Relaxed structures: Fr3Cu3As2

One point defect at a time was put into Fr3Cu3As2: Cu vacancy; As vacancy; H interstitial. The perfect cell has 32 atoms. Its lattice was held, and the atoms relaxed.

Fr3Cu3As2 (R-3m), relaxed in r2SCAN:
{"group": "R-3m", "cell": {"a": 6.472, "c": 21.26}, "sites": [["As", "6c", 0, 0, 0.2319], ["Cu", "9d", 0, 0.5, 0.5], ["Fr", "3a", 0, 0, 0], ["Fr", "6c", 0, 0, 0.4094]]}

Fr3Cu3As2 (R-3m), relaxed in PBEsol:
{"group": "R-3m", "cell": {"a": 6.309, "c": 21.078}, "sites": [["As", "6c", 0, 0, 0.2348], ["Cu", "9d", 0, 0.5, 0.5], ["Fr", "3a", 0, 0, 0], ["Fr", "6c", 0, 0, 0.4098]]}

A neutral Cu vacancy in Fr3Cu3As2 (R-3m), 32-atom cell, relaxed in r2SCAN:
{"group": "C2/m", "cell": {"a": 16.023, "b": 12.945, "c": 10.299, "beta": 105.67}, "sites": [["As", "4i", 0.0007, 0, 0.7734], ["As", "4i", 0.0453, 0.5, 0.2383], ["As", "8j", 0.2311, 0.2272, 0.2683], ["Cu", "2a", 0, 0, 0], ["Cu", "4f", 0.25, 0.25, 0.5], ["Cu", "8j", 0.1172, 0.1086, 0.237], ["Cu", "8j", 0.1367, 0.3603, 0.2777], ["Fr", "4h", 0, 0.2324, 0.5], ["Fr", "4i", 0.141, 0.5, 0.6058], ["Fr", "4i", 0.1729, 0, 0.5777], ["Fr", "4i", 0.2347, 0, 0.9835], ["Fr", "8j", 0.0887, 0.2708, 0.9099]]}

A neutral Cu vacancy in Fr3Cu3As2 (R-3m), 32-atom cell, relaxed in PBEsol:
{"group": "C2/m", "cell": {"a": 15.828, "b": 12.618, "c": 10.121, "beta": 106.56}, "sites": [["As", "4i", 0.0046, 0, 0.7714], ["As", "4i", 0.0427, 0.5, 0.2321], ["As", "8j", 0.2339, 0.225, 0.2656], ["Cu", "2a", 0, 0, 0], ["Cu", "4f", 0.25, 0.25, 0.5], ["Cu", "8j", 0.1164, 0.1074, 0.2352], ["Cu", "8j", 0.1362, 0.3575, 0.2775], ["Fr", "4h", 0, 0.2296, 0.5], ["Fr", "4i", 0.1376, 0.5, 0.6006], ["Fr", "4i", 0.1749, 0, 0.5791], ["Fr", "4i", 0.2356, 0, 0.9871], ["Fr", "8j", 0.0887, 0.2704, 0.9106]]}

A neutral As vacancy in Fr3Cu3As2 (R-3m), 32-atom cell, spin-polarized, relaxed in r2SCAN:
{"group": "R3m", "cell": {"a": 12.945, "c": 21.26}, "sites": [["As", "3a", 0, 0, 0.2354], ["As", "9b", 0.0081, 0.504, 0.7657], ["As", "9b", 0.1711, 0.3423, 0.5547], ["Cu", "9b", 0.0817, 0.1634, 0.1676], ["Cu", "9b", 0.1235, 0.0618, 0.8524], ["Cu", "18c", 0.0832, 0.4129, 0.1632], ["Fr", "3a", 0, 0, 0.0175], ["Fr", "3a", 0, 0, 0.4095], ["Fr", "3a", 0, 0, 0.5866], ["Fr", "9b", 0.0058, 0.5029, 0.5917], ["Fr", "9b", 0.0123, 0.5062, 0.9931], ["Fr", "9b", 0.0226, 0.5113, 0.4104]]}

A neutral As vacancy in Fr3Cu3As2 (R-3m), 32-atom cell, spin-polarized, relaxed in PBEsol:
{"group": "R3m", "cell": {"a": 12.618, "c": 21.078}, "sites": [["As", "3a", 0, 0, 0.2451], ["As", "9b", 0.0213, 0.5107, 0.7613], ["As", "9b", 0.1674, 0.3348, 0.5532], ["Cu", "9b", 0.0759, 0.1519, 0.1674], ["Cu", "9b", 0.1269, 0.0635, 0.8501], ["Cu", "18c", 0.091, 0.4078, 0.1651], ["Fr", "3a", 0, 0, 0.0134], ["Fr", "3a", 0, 0, 0.4168], ["Fr", "3a", 0, 0, 0.5933], ["Fr", "9b", 0.008, 0.504, 0.5894], ["Fr", "9b", 0.0206, 0.5103, 0.995], ["Fr", "9b", 0.0265, 0.5133, 0.4089]]}

A neutral H interstitial in Fr3Cu3As2 (R-3m), 32-atom cell, relaxed in r2SCAN:
33
Lattice="-6.4725 3.7369 -7.0868 6.4725 3.7369 -7.0868 0 -7.4738 -7.0868" pbc="T T T"
Cu -1.426 0.779 -17.723
Cu 1.515 0.839 -17.73
As 0.066 -0.365 -16.363
Fr -0.084 3.667 -16.191
Fr -3.303 -1.793 -15.706
Fr 3.378 -1.817 -15.595
Fr 3.079 2.075 -14.221
Fr -3.093 1.925 -14.081
H 1.156 4.385 -13.655
Fr 0.058 -0.09 -12.499
As 0.036 3.74 -12.497
As -3.416 -1.69 -11.915
As 3.427 -1.79 -11.84
Cu 1.31 2.949 -10.684
Cu -0.008 5.239 -10.684
Cu 1.722 -2.765 -10.637
Cu -1.758 -2.691 -10.65
Cu -3.233 0.21 -10.586
Cu 3.216 0.196 -10.638
Cu -4.647 2.664 -10.585
Cu 4.736 2.725 -10.646
Cu -1.297 2.97 -10.408
As -0.035 -3.775 -9.532
As 2.966 2.066 -9.286
As -3.006 1.975 -9.095
Fr 0.049 -0.131 -8.608
Fr -6.341 3.466 -7.131
Fr 0.02 3.731 -7.097
Fr -0.054 -3.788 -5.831
Fr 3.203 1.929 -5.422
Fr -3.076 1.935 -5.275
As 0.086 -0.276 -4.82
Cu 0.047 1.665 -3.563

A neutral H interstitial in Fr3Cu3As2 (R-3m), 32-atom cell, relaxed in PBEsol:
33
Lattice="-6.3088 3.6424 -7.0259 6.3088 3.6424 -7.0259 0 -7.2848 -7.0259" pbc="T T T"
Cu -1.395 0.758 -17.584
Cu 1.489 0.824 -17.585
As 0.067 -0.327 -16.157
Fr -0.083 3.577 -16.03
Fr -3.215 -1.752 -15.589
Fr 3.288 -1.774 -15.48
Fr 3.01 2.017 -14.095
Fr -3.027 1.868 -13.979
H 1.158 4.29 -13.56
Fr 0.055 -0.086 -12.39
As 0.018 3.637 -12.39
As -3.312 -1.651 -11.892
As 3.327 -1.752 -11.822
Cu 3.13 0.187 -10.558
Cu 4.624 2.66 -10.56
Cu 1.311 2.857 -10.595
Cu -0.008 5.143 -10.59
Cu 1.675 -2.698 -10.542
Cu -1.712 -2.617 -10.544
Cu -3.147 0.197 -10.5
Cu -4.536 2.605 -10.499
Cu -1.311 2.866 -10.336
As -0.032 -3.68 -9.356
As 2.914 2.001 -9.139
As -2.973 1.902 -8.94
Fr 0.045 -0.12 -8.552
Fr -6.182 3.389 -7.069
Fr 0.019 3.636 -7.035
Fr -0.051 -3.694 -5.75
Fr 3.123 1.875 -5.374
Fr -2.996 1.89 -5.221
As 0.085 -0.255 -4.857
Cu 0.051 1.618 -3.517
